Relaxed structures: Pm-3m CoAl(111) on R-3m KSmS2(0001)

2 cells of CoAl(111) on 2 of KSmS2(0001), with [10-1] along [1-210]; the film is strained by +3.3% and +3.3% in the plane and −0.8% along its normal. The learned potential PET-MAD placed the film on the substrate, for up to three pairs of terminations. DFT then relaxed up to 6 Å on each side of the interface, with the rest of the substrate held and the rest of the film rigid, and the same atoms of each slab alone.

The interface (16 Al, 16 Co, 6 K, 12 S and 6 Sm atoms), relaxed in r2SCAN+rVV10:
56
Lattice="4.1143 0 0 0 7.1262 0 0 0 50.4" pbc="T T F"
K 2.057 3.595 7.563
S 4.114 2.396 9.373
S 2.056 5.921 9.419
Sm 2.056 1.159 10.811
Sm 4.11 4.771 10.877
S 4.113 0.022 12.297
S 2.056 3.542 12.297
K 0 2.375 14.415
K 2.057 5.938 14.415
S 2.057 1.188 16.54
S 0 4.751 16.54
Sm 0 0 18.058
Sm 2.057 3.563 18.058
S 0 2.375 19.576
S 2.057 5.938 19.576
K 2.057 1.188 21.701
K 0 4.751 21.701
S 2.057 3.576 23.818
S 4.114 7.116 23.815
Sm 4.114 2.357 25.321
Sm 2.056 5.966 25.362
S 2.056 1.194 26.832
S 4.113 4.751 26.834
K 2.056 3.564 28.654
Co 2.052 1.112 30.989
Co 4.112 4.744 31.036
Al 4.11 2.331 31.621
Al 2.054 5.896 31.642
Co 2.053 3.518 32.424
Co 4.111 7.086 32.432
Al 2.053 1.143 33.262
Al 4.11 4.701 33.285
Co 4.11 2.327 34.08
Co 2.053 5.892 34.087
Al 2.053 3.512 34.84
Al 4.11 7.078 34.841
Co 2.053 1.137 35.676
Co 4.11 4.699 35.682
Al 4.11 2.323 36.475
Al 2.053 5.886 36.475
Co 2.053 3.511 37.282
Co 4.11 7.074 37.282
Al 2.053 1.135 38.076
Al 4.11 4.698 38.076
Co 4.111 2.322 38.885
Co 2.054 5.885 38.885
Al 2.054 3.509 39.693
Al 4.111 7.072 39.693
Co 2.055 1.134 40.442
Co 4.112 4.697 40.442
Al 4.112 2.321 41.395
Al 2.055 5.884 41.395
Co 2.057 3.51 42.032
Co 0 7.073 42.032
Al 2.053 1.134 42.817
Al 4.111 4.697 42.817

The strained slab of Pm-3m CoAl(111) alone (16 Al and 16 Co atoms), relaxed in r2SCAN+rVV10:
32
Lattice="4.1143 0 0 0 7.1262 0 0 0 25.6" pbc="T T F"
Co 2.055 1.152 6.887
Co 4.11 4.715 6.887
Al 4.111 2.337 7.499
Al 2.053 5.9 7.499
Co 2.053 3.524 8.306
Co 4.109 7.087 8.306
Al 2.052 1.145 9.145
Al 4.109 4.709 9.145
Co 4.109 2.333 9.954
Co 2.052 5.896 9.954
Al 2.052 3.519 10.713
Al 4.109 7.082 10.713
Co 2.051 1.143 11.553
Co 4.108 4.706 11.553
Al 4.108 2.331 12.346
Al 2.051 5.894 12.346
Co 2.051 3.518 13.153
Co 4.108 7.081 13.153
Al 2.051 1.142 13.947
Al 4.108 4.705 13.947
Co 4.109 2.33 14.756
Co 2.052 5.893 14.756
Al 2.052 3.517 15.564
Al 4.109 7.08 15.564
Co 2.053 1.141 16.314
Co 4.11 4.704 16.314
Al 4.11 2.328 17.267
Al 2.053 5.891 17.267
Co 2.054 3.517 17.903
Co 4.112 7.08 17.903
Al 2.051 1.141 18.688
Al 4.108 4.704 18.688

The interface (16 Al, 16 Co, 6 K, 12 S and 6 Sm atoms), relaxed in r2SCAN+rVV10:
56
Lattice="4.1143 0 0 0 7.1262 0 0 0 50.4" pbc="T T F"
K 2.057 3.595 7.5
S 4.114 2.396 9.31
S 2.056 5.921 9.356
Sm 2.056 1.159 10.748
Sm 4.11 4.771 10.814
S 4.113 0.022 12.234
S 2.056 3.542 12.234
K 0 2.375 14.352
K 2.057 5.938 14.352
S 2.057 1.188 16.477
S 0 4.751 16.477
Sm 0 0 17.995
Sm 2.057 3.563 17.995
S 0 2.375 19.514
S 2.057 5.938 19.514
K 2.057 1.188 21.639
K 0 4.751 21.639
S 2.057 3.58 23.729
S 4.114 7.117 23.729
Sm 4.114 2.361 25.235
Sm 2.057 5.967 25.28
S 2.057 1.203 26.732
S 4.114 4.749 26.74
K 2.056 3.57 28.594
Al 2.055 1.113 31.086
Al 4.112 4.822 31.137
Co 4.112 2.381 31.905
Co 2.055 5.934 31.964
Al 2.055 3.551 32.529
Al 4.112 0.009 32.559
Co 2.055 1.191 33.501
Co 4.112 4.752 33.52
Al 4.112 2.377 34.253
Al 2.055 5.935 34.279
Co 4.112 0.003 35.08
Co 2.055 3.56 35.075
Al 2.055 1.188 35.874
Al 4.112 4.745 35.88
Co 4.112 2.37 36.686
Co 2.055 5.934 36.686
Al 2.055 3.558 37.493
Al 4.112 7.121 37.493
Co 2.056 1.182 38.283
Co 4.113 4.745 38.283
Al 4.113 2.37 39.121
Al 2.056 5.933 39.121
Co 2.057 3.557 39.873
Co 0 7.121 39.873
Al 2.057 1.182 40.68
Al 4.114 4.745 40.68
Co 0 2.37 41.535
Co 2.058 5.933 41.535
Al 2.058 3.557 42.348
Al 0.001 7.12 42.348
Co 2.06 1.183 42.926
Co 0.003 4.746 42.926

The strained slab of Pm-3m CoAl(111) alone (16 Al and 16 Co atoms), relaxed in r2SCAN+rVV10:
32
Lattice="4.1143 0 0 0 7.1262 0 0 0 25.6" pbc="T T F"
Al 2.054 1.198 6.875
Al 4.111 4.761 6.875
Co 4.111 2.383 7.704
Co 2.054 5.946 7.704
Al 4.111 0.005 8.31
Al 2.054 3.568 8.31
Co 2.054 1.195 9.272
Co 4.111 4.758 9.272
Al 4.111 2.381 10.033
Al 2.054 5.944 10.033
Co 4.111 0.006 10.841
Co 2.054 3.569 10.841
Al 2.053 1.192 11.643
Al 4.11 4.755 11.643
Co 4.11 2.379 12.449
Co 2.053 5.942 12.449
Al 4.11 0.003 13.256
Al 2.053 3.567 13.256
Co 2.054 1.191 14.046
Co 4.111 4.754 14.046
Al 4.111 2.378 14.884
Al 2.054 5.941 14.884
Co 4.112 0.003 15.636
Co 2.055 3.566 15.636
Al 2.055 1.19 16.444
Al 4.112 4.753 16.444
Co 4.113 2.379 17.298
Co 2.056 5.942 17.298
Al 4.113 0.002 18.111
Al 2.056 3.565 18.111
Co 2.058 1.191 18.689
Co 0.001 4.754 18.689
